Relaxed structures: amorphous Si51Al31Y18 oxynitride with 10% N

A learned potential made each cell by melting and quenching, and set its density. DFT then relaxed only the atoms.

A cell of the glass (Al9N5O45Si15Y6), relaxed in r2SCAN:
80
Lattice="10.1966 0 0 0 10.1966 0 0 0 10.1966" pbc="T T T"
Al 3.66 1.975 0.041
Y 7.673 4.684 0.006
O 3.198 6.02 0.021
N 2.286 0.794 0.4
Al 4.6 4.994 0.455
O 7.299 0.257 0.612
Al 2.127 4.648 0.608
O 7.865 6.953 0.658
O 3.578 3.587 0.777
Si 6.209 1.42 0.862
Al 8.963 0.229 1.312
O 7.014 2.772 1.305
O 5.732 5.32 1.722
Si 2.24 0.007 1.873
O 4.947 1.288 1.922
O 3.146 8.856 1.956
Si 7.98 7.467 2.173
O 8.621 8.953 2.212
O 9.272 1.612 2.318
O 1.668 4.849 2.273
O 0.718 9.767 2.321
Al 7.909 2.616 2.846
O 9.265 6.803 2.921
O 6.594 7.409 2.991
O 2.544 1.044 3.081
Si 5.532 6.183 3.054
O 4.011 6.703 3.106
O 8.378 4.199 3.223
Al 10.19 8.346 3.188
Si 3.001 7.933 3.319
Al 4.128 1.784 3.439
O 1.483 7.505 3.522
O 3.671 3.457 3.584
Si 2.235 4.14 3.626
Y 0.439 1.211 4.031
O 7.169 1.494 3.995
O 0.952 3.267 4.12
Y 9.763 5.196 4.355
O 5.786 5.361 4.417
O 3.504 8.821 4.569
O 9.629 9.15 4.67
O 2.195 5.27 4.866
O 4.281 1.113 5.055
Si 7.523 0.978 5.488
Si 3.406 10.072 5.594
N 8.573 6.876 5.826
O 1.815 0.209 5.873
Si 8.679 8.544 5.864
N 7.127 9.482 5.866
N 9.194 1.381 5.953
Si 5.513 5.701 5.952
O 5.309 7.274 6.222
Si 2.599 5.087 6.433
O 6.848 2.075 6.52
O 9.089 4.356 6.451
O 4.252 4.773 6.507
Si 5.824 8.76 6.769
Al 0.285 0.361 6.874
O 6.702 5.096 6.855
O 4.309 9.495 6.899
O 1.766 3.807 6.973
Si 8.276 5.7 6.969
Al 8.515 2.767 7.066
O 2.378 6.433 7.25
O 9.445 9.094 7.264
Y 5.547 3.117 7.929
N 0.82 1.449 8.27
Si 1.708 2.915 8.347
O 6.253 8.481 8.304
O 8.478 6.148 8.511
O 3.304 2.556 8.562
O 7.859 3.198 8.633
Y 3.273 7.681 8.626
O 1.744 9.074 8.772
Y 8.25 8.339 9.135
Si 1.143 0.235 9.447
O 5.693 4.742 9.36
O 1.182 3.872 9.572
O 5.345 1.664 9.694
O 9.852 9.95 10.047

A cell of the glass (Al10N5O45Si15Y5), relaxed in r2SCAN:
80
Lattice="10.1599 0 0 0 10.1599 0 0 0 10.1599" pbc="T T T"
O 1.794 0.249 0.077
O 1.868 7.241 0.05
O 6.519 7.668 0.147
O 7.976 2.285 0.207
O 6.294 0.229 0.288
Si 7.844 0.692 0.488
O 2.741 2.74 0.504
Al 7.063 6.053 0.53
O 4.142 8.93 0.581
N 5.874 4.672 0.698
Si 1.866 1.485 1.069
Y 9.349 4.027 1.301
O 0.476 2.046 1.686
Al 1.134 7.28 1.665
O 9.752 8.082 1.88
O 8.3 0.226 1.98
O 8.134 5.991 2.015
Si 5.154 4.658 2.226
Al 3.541 9.396 2.192
O 2.922 0.97 2.317
O 3.59 5.188 2.272
O 1.06 5.668 2.462
O 2.139 8.371 2.738
Si 8.781 9.017 2.75
O 5.091 3.112 2.937
O 4.937 9.45 3.172
O 8.714 3.4 3.28
Si 2.319 4.973 3.267
Al 3.586 2.33 3.364
O 2.108 3.345 3.42
Si 7.339 6.44 3.417
N 6.006 5.448 3.475
N 7.395 8.194 3.452
Y 10.1 1.905 3.916
O 9.813 9.673 3.889
Al 1.192 8.826 4.215
Si 6.105 9.138 4.2
Y 6.951 3.591 4.537
O 6.841 0.351 4.711
O 2.578 5.543 4.756
O 2.107 10.099 4.864
O 3.832 1.884 5.031
O 7.95 6.023 4.96
O 8.494 2.019 5.531
O 0.959 7.593 5.467
O 5.42 8.595 5.562
Si 2.671 1.093 5.794
O 1.264 2.042 5.921
Si 7.543 0.859 6.093
Al 2.385 6.536 6.138
Si 7.42 5.959 6.532
O 6.976 4.431 6.793
O 8.375 9.854 6.899
Al 0.09 7.404 6.972
Si 5.058 7.996 7.046
O 6.397 1.471 7.09
O 3.249 0.558 7.207
O 6.315 6.929 7.171
N 3.493 7.448 7.189
O 8.844 6.398 7.313
Si 0.676 2.538 7.391
O 9.81 3.745 7.372
O 1.198 6.13 7.599
Al 4.911 0.856 7.812
O 0.322 8.8 7.985
O 10.153 1.26 8.075
O 2.045 2.845 8.152
Si 9.41 10.014 8.164
N 5.176 9.221 8.333
Al 9.582 5.096 8.432
O 4.58 2.366 8.782
Y 2.673 8.93 8.894
Y 6.565 3.528 9.076
O 3.387 4.792 9.111
Si 3.214 3.205 9.193
Al 1.961 5.768 9.256
O 8.146 5.111 9.534
O 8.674 9.944 9.578
O 0.528 4.887 9.799
Si 5.622 8.956 9.984

A cell of the glass (Al9N5O45Si15Y6), relaxed in r2SCAN:
80
Lattice="10.1966 0 0 0 10.1966 0 0 0 10.1966" pbc="T T T"
O 7.06 5.519 0.158
O 3.613 2.033 0.503
Al 8.823 8.363 0.536
O 7.973 2.129 0.595
O 4.789 4.421 0.552
Si 2.044 2.117 1.019
O 1.591 3.657 1.197
Si 6.063 5.065 1.343
O 1.97 6.181 1.403
Si 1.608 7.792 1.395
O 10.154 7.898 1.615
Y 3.988 10.001 1.627
O 5.919 1.027 1.789
O 7.956 8.966 1.895
Si 7.059 2.208 1.963
O 6.712 3.775 2.169
Si 2.008 4.84 2.329
O 2.128 1.224 2.37
O 5.728 6.211 2.409
N 2.474 8.535 2.632
Al 6.857 9.985 2.848
O 3.495 4.437 2.937
O 5.39 8.988 3.014
O 7.808 1.459 3.18
Al 9.101 8.531 3.272
N 0.961 4.817 3.626
Al 5.333 7.338 3.701
O 10.071 9.923 3.706
Al 1.313 0.664 3.888
O 9.057 6.858 3.951
O 5.017 2.604 4.194
Si 2.464 8.243 4.306
O 7.761 9.355 4.312
Si 4.172 4.015 4.36
Si 0.202 6.069 4.453
O 0.548 2.053 4.741
O 3.847 7.445 4.736
O 1.247 7.262 4.857
O 5.169 5.056 5.099
O 6.47 7.289 5.107
N 2.291 9.789 5.071
Y 8.765 1.057 5.155
Al 1.001 3.713 5.273
O 2.911 3.702 5.376
Si 5.937 2.273 5.53
O 7.374 3.045 5.465
Y 7.534 5.29 5.508
O 6.328 0.682 5.74
O 9.831 5.07 5.661
Al 6.896 8.941 5.804
Si 2.173 10.03 6.733
O 4.971 2.585 6.779
Y 4.813 6.779 6.841
O 8.348 9.349 6.866
Al 3.088 2.938 7.038
O 1.254 3.364 7.071
O 5.752 8.704 7.116
O 2.99 1.168 7.186
O 3.083 8.877 7.52
O 6.852 5.826 7.572
O 0.803 10.112 7.577
Y 5.02 0.388 7.811
O 8.483 2.416 8.268
Si 8.143 9.233 8.464
O 3.453 3.603 8.632
Y 0.072 3.533 8.817
O 9.153 5.299 8.846
O 3.891 6.88 8.822
O 7.088 0.287 8.886
Si 7.739 6.073 8.955
Si 3.307 8.326 9.108
N 7.938 7.748 9.242
Si 7.401 1.872 9.297
O 5.807 2.372 9.309
Al 0.857 10.041 9.328
O 9.352 9.699 9.591
O 4.368 9.449 9.702
Si 4.441 3.187 9.802
O 1.103 1.49 10.04
N 1.895 8.625 10.074

A cell of the glass (Al10N5O47Si16Y5), relaxed in r2SCAN:
83
Lattice="10.293 0 0 0 10.293 0 0 0 10.293" pbc="T T T"
O 8.796 5.844 0.445
O 2.185 5.714 0.504
Si 1.61 4.108 0.663
O 6.672 4.33 0.732
Y 4.661 5.66 0.737
Si 9.036 7.457 0.728
O 6.404 9.661 0.837
O 0.368 7.613 0.96
N 3.021 3.116 1.068
Al 5.528 0.853 1.252
O 8.695 2.019 1.834
Al 7.437 3.239 1.874
O 0.625 3.915 1.891
O 5.301 7.141 1.982
O 8.148 7.913 1.963
Al 6.494 8.377 2.162
N 1.213 0.981 2.316
O 6.251 2.021 2.314
Al 2.77 1.839 2.431
Al 10.29 2.367 2.373
O 4.118 0.579 2.462
O 1.594 8.64 3.155
O 7.987 4.034 3.316
Si 0.77 10.074 3.392
O 6.185 9.622 3.46
O 9.444 10.063 3.658
Y 7.76 1.135 3.829
Si 4.729 10.225 3.908
O 10.239 2.504 4.143
O 2.771 2.629 4.129
O 3.785 9.099 4.555
Si 7.434 4.423 4.748
Si 2.222 8.611 4.679
O 5.015 1.137 4.939
Si 1.26 3.056 4.862
O 6.076 3.559 4.928
O 1.189 4.706 4.876
O 7.321 6.02 4.971
Al 4.425 2.939 5.121
O 8.413 8.333 5.239
N 1.165 9.897 5.203
O 2.228 7.126 5.353
O 3.771 4.785 5.461
Al 9.582 9.561 5.538
Si 2.341 5.541 5.677
O 8.439 0.649 5.959
Si 7.842 7.116 6.031
O 8.318 3.993 6.086
O 1.226 2.589 6.413
O 4.144 2.67 6.837
O 6.543 7.476 6.972
O 9.003 6.687 7.16
Al 7.057 3.861 7.333
O 5.654 4.967 7.348
O 2.152 5.118 7.256
Al 3.825 4.318 7.399
O 10.044 9.146 7.355
Y 1.282 0.67 7.512
Si 8.117 1.115 7.508
O 6.829 2.164 7.46
O 3.062 9.499 7.592
Y 10.278 4.05 7.722
Y 4.93 0.832 7.803
Si 5.716 6.501 7.967
O 4.136 6.945 7.958
O 9.499 1.737 8.069
Si 9.609 7.835 8.23
O 7.239 10.273 8.281
Si 3.701 8.411 8.585
O 8.042 4.398 8.706
O 0.637 6.987 8.79
O 2.83 1.579 8.88
O 5.131 9.076 8.969
O 4.015 4.034 9.163
O 0.941 3.777 9.545
N 6.292 6.437 9.537
N 8.609 8.239 9.548
Al 6.907 9.027 9.49
Si 3.637 2.592 9.854
O 2.772 8.039 9.894
Si 7.492 5.295 9.959
O 5.007 1.651 10.062
Si 1.469 7.093 10.201

A cell of the glass (Al9N5O45Si15Y6), relaxed in r2SCAN:
80
Lattice="10.1966 0 0 0 10.1966 0 0 0 10.1966" pbc="T T T"
O 0.793 7.733 0.046
O 0.965 1.234 0.117
O 3.382 7.267 0.203
Al 9.324 7.059 0.331
O 8.024 1.324 0.633
O 9.304 3.658 0.721
O 6.607 3.79 0.874
Si 2.1 7.901 1.004
O 5.293 1.092 1.305
Y 7.292 9.735 1.3
Si 1.713 0.746 1.408
O 3.45 4.711 1.42
O 2.319 9.451 1.363
Al 7.97 2.795 1.584
O 2.901 1.792 1.813
O 9.747 5.935 1.824
O 8.2 7.72 1.798
Y 1.002 4.333 2.07
O 1.884 7.133 2.454
Si 4.323 1.517 2.589
O 0.708 0.955 2.681
Si 8.806 6.707 2.946
Si 4.021 4.437 2.953
O 4.747 2.993 3.096
O 7.471 0.13 3.434
N 8.323 2.723 3.497
O 5.033 5.537 3.521
O 4.489 0.332 3.601
O 2.578 4.42 3.718
N 7.818 5.612 3.848
O 9.84 7.527 3.89
Si 1.272 7.651 3.917
O 0.144 4.467 4.138
Si 1.015 0.509 4.233
O 1.632 9.186 4.152
Si 8.27 1.199 4.417
Si 8.711 4.175 4.36
Si 6.222 6.009 4.564
O 6.103 7.602 4.662
O 2.138 1.36 5.012
Y 5.855 9.695 5.008
N 9.731 0.516 5.06
O 1.848 6.743 5.109
Al 1.717 4.958 5.23
O 7.264 1.207 5.762
O 8.427 4.072 5.97
N 5.965 5.181 6.121
O 3.086 4.371 6.483
O 4.35 0.079 6.633
Al 2.709 0.798 6.586
Al 10.131 9.863 6.678
O 0.785 5.07 6.773
Si 7.438 4.908 6.964
Al 4.389 5.383 7.075
O 1.635 9.651 7.106
O 9.581 8.248 7.161
O 6.949 8.962 7.3
O 7.877 6.406 7.377
O 3.681 6.926 7.581
O 2.045 2.103 7.684
Al 1.757 3.91 7.743
Y 1.284 6.918 7.75
Si 8.112 7.93 7.835
O 9.493 0.73 7.961
Y 7.377 1.074 7.954
Y 4.542 8.848 8.213
N 7.58 3.968 8.51
O 0.105 3.303 8.589
Al 0.645 1.602 8.689
O 5.538 2.317 9.106
O 5.007 4.913 9.059
O 2.211 5.005 9.095
O 9.584 5.742 9.336
O 3.647 0.327 9.383
Si 9.177 4.19 9.36
Si 6.181 3.81 9.535
O 8.239 8.074 9.462
O 6.108 10.033 9.484
Si 4.987 0.965 9.909
Al 3.567 5.517 10.042

A cell of the glass (Al10N5O47Si16Y5), relaxed in r2SCAN:
83
Lattice="10.293 0 0 0 10.293 0 0 0 10.293" pbc="T T T"
O 0.427 0.14 0.048
O 9.047 6.974 0.028
Y 7.032 8.213 0.118
Si 4.963 2.699 0.179
O 3.413 2.613 0.262
O 5.539 1.194 0.44
Al 2.047 1.442 0.424
Si 7.109 1.172 0.866
Al 8.463 5.584 0.92
O 7.745 9.983 1.055
O 5.599 3.817 1.176
Si 5.466 5.432 1.268
O 4.96 8.733 1.31
O 6.876 6.251 1.422
O 1.279 8.089 1.464
Y 9.776 0.61 1.939
O 1.632 1.542 2.227
O 7.079 1.788 2.404
O 9.344 5.395 2.483
O 4.633 5.689 2.63
Si 1.811 7.501 2.838
Si 4.514 9.154 2.835
O 4.193 0.423 2.921
O 2.081 5.844 2.923
O 9.356 2.573 3.001
O 3.143 3.482 3.348
O 3.158 8.304 3.332
Al 3.012 1.62 3.382
Si 7.814 2.704 3.516
Y 0.72 3.851 3.462
Si 3.458 5.072 3.535
O 9.361 9.561 3.47
O 7.342 4.291 3.6
O 5.759 8.651 3.76
Si 8.459 5.47 3.909
O 0.75 7.708 4.108
N 8.129 7.161 4.208
Si 9.485 8.268 4.367
Si 6.575 7.706 4.776
O 2.629 1.034 5.016
O 7.666 2.072 4.977
O 9.408 4.876 5.103
O 3.474 5.517 5.084
O 5.823 6.377 5.196
O 1.114 2.999 5.253
O 9.577 8.694 5.939
Y 1.819 9.371 5.917
Si 1.956 2.02 6.225
Si 4.732 5.636 6.173
O 6.642 8.565 6.227
O 5.296 4.187 6.445
Si 7.392 1.902 6.566
O 3.661 9.137 6.65
O 5.857 1.543 6.835
O 1.018 0.837 6.946
Al 9.377 4.525 6.944
Al 8.192 9.193 6.914
O 8.286 0.612 7.078
Al 4.77 2.806 7.32
Al 5.037 8.394 7.318
N 2.984 2.681 7.393
N 8.025 3.234 7.495
N 4.502 6.611 7.544
O 0.371 3.647 7.698
O 9.361 6.103 7.717
O 8.282 8.401 8.466
Y 9.902 1.614 8.571
Al 1.908 3.64 8.582
Si 9.507 7.3 8.756
O 0.598 8.119 8.77
O 5.508 8.954 8.946
O 5.674 3.166 9.017
O 2.59 5.183 9.025
Si 3.678 6.345 9.031
Si 7.45 3.285 9.12
O 3.085 7.79 9.606
O 1.094 2.614 9.822
O 7.918 4.599 9.909
N 8.033 1.96 10.012
Al 1.457 8.879 10.133
Al 4.173 9.141 10.073
O 4.831 6.038 10.208
O 2.821 10.18 10.242
